Relaxed structures from a DFT study of interstitial H near the interface of amorphous HfO2 on amorphous InGaZnO4

They can include metastable forms and reference structures, such as a clean host or a free molecule. Learned potentials proposed many of the starting structures, and made any amorphous part.

A periodic cell (Ga40HHf80In40O320Zn40, charge +1), relaxed in HSE06:
521
Lattice="11 11 0 -11 11 0 0 0 26.3517" pbc="T T T"
O 7.872 12.048 0.045
O -4.936 8.409 0.102
O -3.095 12.075 0.053
O 6.041 8.409 0.154
In 1.717 9.324 0.247
In -9.275 9.314 0.259
O 4.365 5.741 0.432
O 4.373 16.721 0.42
O -5.825 11.092 0.472
O 5.214 11.072 0.453
Ga 0.873 4.348 0.732
O -7.56 8.277 0.657
O 3.429 8.289 0.67
Ga 0.869 15.332 0.709
In -1.529 2.225 0.905
O -0.615 5.618 0.886
In -1.418 13.119 0.912
O -0.614 16.599 0.858
Zn -5.783 13.031 1.011
Zn 5.248 13.022 1.003
O 0.189 7.983 1.127
O 0.202 18.964 1.128
O -3.339 9.795 1.508
Zn -4.022 7.515 1.608
Zn 6.959 7.457 1.615
O 7.653 9.8 1.555
O -3.81 5.443 1.699
O -3.812 16.402 1.689
In -6.163 9.573 1.814
In 4.841 9.569 1.825
In -1.299 9.553 1.881
O -10.269 10.292 1.857
O 0.744 10.305 1.855
In -9.143 12.045 1.923
In 1.893 12.04 1.91
In -1.307 20.528 1.882
O 0.791 2.876 2.014
O 1.844 5.393 1.982
O 0.763 13.835 1.977
O 1.847 16.369 1.969
Zn -3.732 11.604 2.056
Zn 7.283 11.606 2.105
Ga -1.996 5.538 2.238
In 3.634 6.61 2.207
O -7.368 13.144 2.204
O 3.659 13.151 2.194
Ga -1.992 16.5 2.209
In 3.645 17.601 2.189
O -2.218 7.471 2.327
O 6.639 13.44 2.34
O -2.223 18.439 2.306
O -4.395 13.417 2.378
Ga 0.651 6.786 2.471
Ga 0.661 17.764 2.471
O -1.761 3.696 2.638
O -1.756 14.658 2.626
O -1.741 11.865 2.663
O 9.247 11.928 2.675
O -5.653 7.759 2.778
O 5.344 7.752 2.795
O -7.805 10.444 2.81
O 3.207 10.453 2.819
Zn 2.938 3.773 2.908
Zn 2.965 14.781 2.893
Zn -4.81 15.212 2.938
Zn 6.207 15.22 2.923
O 1.984 7.844 3.117
O 1.992 18.829 3.109
O -5.15 10.844 3.391
O 5.848 10.859 3.405
O 4.49 4.893 3.466
O 4.507 15.901 3.46
O -0.535 5.945 3.64
Ga -9.362 9.617 3.572
Ga 1.631 9.629 3.577
O -0.537 16.919 3.619
Zn -6.771 11.928 3.705
Zn 4.227 11.936 3.719
In 0.103 3.868 3.803
Zn -2.849 13.453 3.843
In 0.108 14.842 3.786
O -0.698 9.3 3.935
Zn 8.182 13.466 3.866
O -0.721 20.293 3.93
O -9.787 11.604 4.098
O 1.223 11.611 4.102
O -3.341 5.998 4.542
In -1.892 7.612 4.533
O -3.353 16.994 4.541
In -1.902 18.593 4.518
O 1.988 4.02 4.598
In -0.806 11.374 4.605
In 10.187 11.37 4.598
O 1.997 15.017 4.57
In -5.216 7.19 4.746
In 5.779 7.194 4.762
Ga -4.166 10.384 4.845
Ga 6.834 10.38 4.855
O 3.677 17.845 4.95
O 3.671 6.846 4.953
O 7.274 8.65 4.983
O -3.726 8.653 4.979
O -4.228 14.284 5.028
O 6.781 14.282 5.026
O -0.806 2.652 5.192
O -2.828 11.672 5.236
O 8.174 11.661 5.249
O -0.79 13.64 5.19
O -8.942 9.433 5.424
O 2.065 9.443 5.43
O -7.26 12.689 5.398
O 3.742 12.707 5.406
In 3.625 15.849 5.546
In 3.623 4.852 5.552
Ga -3.746 4.821 5.898
Ga -3.751 15.821 5.9
Ga -8.002 8.027 6.132
Ga 2.995 8.03 6.134
In -8.985 11.613 6.09
In 2.019 11.617 6.095
Zn -5.569 13.156 6.063
Zn 5.438 13.157 6.068
O -5.369 5.619 6.305
O -5.025 11.085 6.33
O 5.971 11.085 6.334
O -5.373 16.619 6.313
O -1.094 7.502 6.475
O -0.042 10.74 6.501
O -1.09 18.493 6.457
O -0.043 21.74 6.495
O -6.254 8.478 6.722
O 4.746 8.476 6.725
Zn 0.376 8.792 6.773
Zn 0.374 19.789 6.763
Ga -0.371 3.047 6.944
Ga -0.367 14.045 6.942
Ga -3.267 11.972 7.089
Ga 7.735 11.967 7.097
O 0.06 4.76 7.432
O -2.68 4.891 7.404
O 1.81 7.431 7.382
O 0.065 15.759 7.427
O -2.678 15.892 7.4
O 1.81 18.429 7.378
Ga -6.131 10.148 7.472
Ga 4.869 10.145 7.477
O 0.994 1.917 7.596
O 3.283 4.515 7.568
Ga -1.248 6.088 7.592
O 0.997 12.918 7.598
O 3.288 15.517 7.563
Ga -1.243 17.086 7.583
Zn -5.46 6.967 7.73
Zn 5.538 6.966 7.738
O -7.874 10.706 7.7
O 3.128 10.707 7.705
O -4.529 13.247 7.7
O 6.474 13.244 7.705
O -1.808 2.163 7.77
O -1.809 13.165 7.764
Zn 1.733 5.611 8.091
O -2.554 10.593 8.078
O 8.448 10.586 8.082
Zn 1.737 16.611 8.089
In -0.615 11.38 8.435
In 10.386 11.378 8.434
O -3.828 7.291 8.695
O 7.169 7.286 8.701
O 0.583 9.528 8.841
O 0.583 20.528 8.834
In -3.205 3.455 8.93
In -3.206 14.458 8.925
O -5.263 10.413 9.04
O 5.74 10.408 9.043
Zn 2.021 2.259 9.16
Zn 2.025 13.26 9.159
Ga 4.19 4.535 9.258
O 4.495 6.435 9.267
O -0.768 6.659 9.337
In -3.456 9.198 9.27
In 7.546 9.194 9.275
Ga -8.639 9.993 9.254
Ga 2.362 9.994 9.258
Ga 4.196 15.535 9.256
O 4.5 17.436 9.264
O -0.766 17.662 9.327
Zn -5.507 12.393 9.449
Zn 5.497 12.388 9.454
O -7.075 13.686 9.549
O 3.93 13.686 9.544
O -7.38 8.903 10.009
O 3.617 8.902 10.016
O -4.905 15.482 10.001
O 6.099 15.484 10.001
O 2.383 5.394 10.111
Ga -0.116 8.32 10.067
O 2.39 16.397 10.108
Ga -0.114 19.32 10.062
O -8.858 11.467 10.275
O 2.144 11.469 10.276
O -3.831 12.96 10.282
O 7.169 12.96 10.29
O -0.914 11.907 10.394
O 10.083 11.901 10.393
In -4.683 6.6 10.546
Ga 3.141 7.132 10.548
Ga 3.147 18.135 10.545
O -2.018 3.962 10.625
In 6.312 6.598 10.553
O -1.739 9.015 10.597
O -2.004 14.962 10.605
O -1.737 20.009 10.598
Ga -1.396 5.686 10.792
Ga -1.392 16.688 10.782
O 1.347 2.75 10.946
O 1.352 13.753 10.944
O 1.374 7.89 11.072
O -4.533 8.777 11.087
O 6.469 8.772 11.09
Ga -6.101 9.844 11.101
Ga 4.901 9.836 11.108
O 1.378 18.896 11.065
O -5.977 11.67 11.297
O 5.022 11.663 11.298
In -2.678 11.683 11.366
In 8.324 11.685 11.377
Ga 1.688 4.405 11.63
O -2.843 6.437 11.618
Zn -10.364 11.615 11.552
Zn 0.641 11.613 11.552
In -7.629 12.845 11.569
In 3.377 12.846 11.565
Ga 1.696 15.408 11.627
O -2.841 17.429 11.615
Zn -4.234 14.365 11.692
Zn 6.788 14.375 11.697
O -0.02 5.204 11.909
O -6.461 6.734 11.874
O 4.53 6.73 11.874
O -0.014 16.206 11.898
O 3.482 14.917 12.147
O 3.467 3.915 12.158
In -1.145 3.25 12.488
In -2.428 8.451 12.535
In -1.145 14.248 12.466
In -2.426 19.45 12.536
O 0.288 9.953 12.563
O 0.286 20.957 12.566
O -6.775 9.421 12.784
O 4.231 9.414 12.793
Ga 4.446 5.222 12.889
O -3.074 13.18 12.888
O 7.931 13.178 12.901
Ga 4.459 16.221 12.885
Ga 1.041 19.329 12.949
Ga 1.037 8.322 12.955
O -2.913 10.515 13.005
O 8.086 10.513 13.013
O -0.23 1.569 13.192
O -0.233 12.573 13.187
O -4.831 15.53 13.152
O 6.185 15.536 13.16
O -8.361 12.029 13.325
O 2.634 12.026 13.314
O -0.621 18.486 13.344
O -0.626 7.486 13.354
O 2.001 17.705 13.439
O 1.995 6.701 13.453
Zn -5.481 8.265 13.476
Zn 5.525 8.271 13.504
O 1.145 3.919 13.599
O 1.16 14.922 13.586
Zn -3.252 5.814 13.733
Zn -3.254 16.802 13.704
O 7.228 7.642 13.836
O -3.776 7.651 13.84
Zn -0.732 10.728 13.94
O -1.626 4.619 14.002
Zn 10.271 10.728 13.95
O -1.615 15.616 13.984
Hf 0.218 5.733 14.131
Zn -7.741 10.329 14.144
Zn 3.256 10.329 14.138
Hf 0.222 16.734 14.114
Hf 1.423 2.123 14.466
Hf 1.423 13.126 14.454
Hf -3.576 11.985 14.618
Hf 7.423 11.976 14.632
O 4.25 5.521 14.717
O 1.84 8.857 14.741
O 4.255 16.518 14.711
O 1.844 19.861 14.734
O -5.342 13.269 15.083
O 5.655 13.261 15.075
Hf 2.989 18.147 15.249
Hf 2.982 7.145 15.265
O -6.28 8.214 15.319
O 4.716 8.208 15.338
O -2.04 10.897 15.378
O 8.964 10.894 15.39
Hf -5.334 15.248 15.399
Hf 5.667 15.241 15.397
O -10.336 11.32 15.516
O 0.664 11.32 15.505
O -3.664 5.21 15.704
O -4.912 10.839 15.712
O 6.09 10.834 15.727
O -2.558 13.368 15.707
O 8.434 13.362 15.73
O -3.656 16.201 15.661
O 1.645 5.671 15.829
O -8.126 13.617 15.848
O 2.871 13.613 15.84
O 1.65 16.675 15.815
O 0.096 2.791 15.944
O -0.798 6.012 15.922
O 0.104 13.796 15.938
O -0.793 17.017 15.905
O 3.343 10.743 16.047
O -7.662 10.742 16.063
Hf -1.811 4.271 16.201
Hf -1.819 15.283 16.182
Hf -6.474 12.261 16.521
Hf 4.514 12.265 16.516
Hf -1 1.155 16.581
Hf -0.998 12.159 16.561
Hf -9.678 9.741 16.708
Hf 1.311 9.739 16.704
Hf -5.134 9.038 16.75
Hf 5.847 9.04 16.78
O -3.468 8.036 16.924
O 7.522 8.046 16.949
O 2.406 7.86 17.137
O -0.187 8.258 17.135
O 2.42 18.86 17.121
O -0.182 19.259 17.131
O -5.597 15.305 17.343
O 5.374 15.267 17.33
Hf 0.601 6.409 17.448
Hf 0.606 17.41 17.424
Hf 1.762 3.354 17.476
Hf 1.753 14.338 17.469
O -0.119 4.333 17.663
O -0.122 15.346 17.658
O -0.52 10.602 17.799
O 10.484 10.6 17.811
O -5.883 7.404 17.897
O 5.098 7.414 17.923
O -2.686 4.596 17.974
O -5.148 12.475 18.038
O 5.844 12.466 18.038
O -2.691 15.628 17.954
Hf -4.23 6.09 18.138
Hf -1.952 8.746 18.131
Hf -1.941 19.759 18.139
Hf -4.263 17.111 18.16
O -1.657 1.95 18.324
O 2.259 10.261 18.344
O -1.679 12.964 18.288
O -7.521 13.288 18.256
O 3.462 13.274 18.253
O -8.76 10.248 18.373
O -5.887 9.919 18.492
O 5.103 9.922 18.523
O -3.044 10.389 18.548
O 2.103 5.144 18.554
O 7.964 10.396 18.564
O 2.1 16.13 18.55
O 1.047 1.987 18.67
O 1.02 12.977 18.654
Hf -7.397 8.481 18.977
Hf 3.534 8.501 19.009
Hf 5.208 14.211 19.144
O -2.864 7.169 19.196
Hf -5.777 14.217 19.151
O -2.88 18.205 19.226
Hf -1.167 3.739 19.31
O -0.412 6.127 19.329
Hf -1.188 14.744 19.284
O -0.404 17.166 19.326
Hf -1.323 11.394 19.631
O 1.719 18.735 19.645
O -5.152 5.273 19.685
O 1.659 7.763 19.684
Hf -4.679 11.252 19.733
Hf 6.305 11.264 19.719
Hf 9.682 11.369 19.666
Hf 2.543 11.837 19.676
Hf -8.429 11.859 19.671
O -5.161 16.297 19.709
O -1.018 8.992 19.96
O -0.96 20.032 19.955
O -4.159 13.507 20.171
O 6.827 13.48 20.166
Hf 1.369 16.741 20.349
Hf 1.373 5.759 20.372
O -6.437 12.269 20.364
O 4.541 12.264 20.365
O -2.369 15.758 20.522
O -2.355 4.738 20.554
O -6.716 7.586 20.644
O -7.982 9.906 20.599
O 2.965 9.913 20.614
O -10.451 11.173 20.63
O 0.523 11.168 20.609
O 0.423 4.016 20.725
O 4.242 7.594 20.663
O -1.293 13.178 20.736
O 0.393 15.038 20.722
O -1.296 2.161 20.784
O -6.819 14.823 20.797
O 4.164 14.828 20.783
Hf -1.746 6.65 20.916
O 8.097 11.127 20.937
O -2.891 11.162 20.909
Hf -1.761 17.659 20.888
Hf 0.943 20.12 20.916
Hf 0.788 9.118 21.027
O -5.003 9.915 21.426
O -8.715 12.989 21.39
O 2.256 13.007 21.373
O 5.932 9.928 21.457
Hf 4.662 5.721 21.598
Hf 4.674 16.713 21.577
Hf -3.496 3.531 21.738
O 0.155 7.02 21.744
Hf -3.48 14.554 21.742
O 0.138 18.109 21.745
Hf 0.393 2.221 21.874
O -3.082 7.817 21.854
Hf 0.368 13.228 21.871
O -3.011 18.886 21.916
O 2.536 5.921 21.988
O 2.529 16.931 21.964
Hf -6.788 9.22 22.248
O -4.49 5.208 22.273
Hf 4.122 9.206 22.262
Hf -6.868 13.329 22.322
Hf 4.105 13.326 22.309
O -4.488 16.228 22.282
Hf -3.085 9.768 22.376
Hf 7.712 9.822 22.44
O 2.059 8.678 22.607
O -0.927 9.55 22.569
O 2.096 19.689 22.574
O -0.941 20.483 22.64
H -0.886 19.521 22.681
O -6.949 11.22 22.841
O 3.998 11.215 22.841
O -2.054 16.63 22.841
O -2.046 5.644 22.868
O -4.832 13.434 22.888
O 6.135 13.408 22.872
O -5.905 7.381 23.081
O 5.084 7.39 23.083
O 4.151 4.282 23.215
O -2.269 13.885 23.222
O 4.139 15.287 23.2
O -2.348 2.929 23.289
O 0.597 11.817 23.45
Hf 1.559 17.965 23.432
O 0.557 0.812 23.484
O 0.38 3.383 23.529
Hf 1.521 6.949 23.45
O 0.405 14.393 23.52
Hf -3.75 6.726 23.55
Hf -3.757 17.725 23.569
O -2.49 11.112 24.007
O 8.526 11.128 23.984
O -3.745 8.765 24.1
O 7.201 8.759 24.161
O -7.763 13.104 24.29
O 3.251 13.113 24.289
Hf -1.308 15.42 24.325
Hf -1.321 4.422 24.362
Hf -0.602 10.409 24.372
O -7.024 9.262 24.495
O 3.952 9.266 24.505
Hf 10.364 10.492 24.52
O 6.127 11.284 24.535
O 0.088 6.02 24.6
O -4.883 11.325 24.588
Hf -3.663 12.986 24.562
Hf 7.265 13.015 24.599
O 0.097 17.048 24.564
O 2.957 6.351 24.693
O 2.963 17.347 24.686
O -5.107 5.835 24.878
O 0.614 8.628 24.898
Hf -6.883 11.234 24.87
Hf 4.118 11.238 24.86
O -5.108 16.86 24.898
O 0.587 19.674 24.898
Hf 1.203 2.084 25.008
Hf 1.197 13.063 24.993
Hf 3.991 4.374 25.18
Hf 4 15.353 25.164
O -2.496 17.381 25.233
O -2.511 6.333 25.261
Hf -6.409 7.424 25.315
Hf 4.578 7.432 25.329
O -2.794 14.638 25.533
O -2.757 3.592 25.661
O 5.558 14.047 25.709
Hf -3.721 10.028 25.777
Hf 7.234 10.027 25.832
O -5.463 14.095 25.76
O -0.26 3.346 25.946
Hf -0.847 7.279 25.866
O -1.702 9.243 25.88
O -0.193 11.793 25.917
O -0.279 14.33 25.925
Hf -0.837 18.274 25.862
O -1.721 20.257 25.926
O -0.223 0.834 25.974
O 2.248 3.706 25.998
O 2.247 14.7 25.986
O -8.644 11.373 26.109
O 2.389 11.378 26.117
Zn -4.119 4.87 26.243
Zn -4.189 15.788 26.252
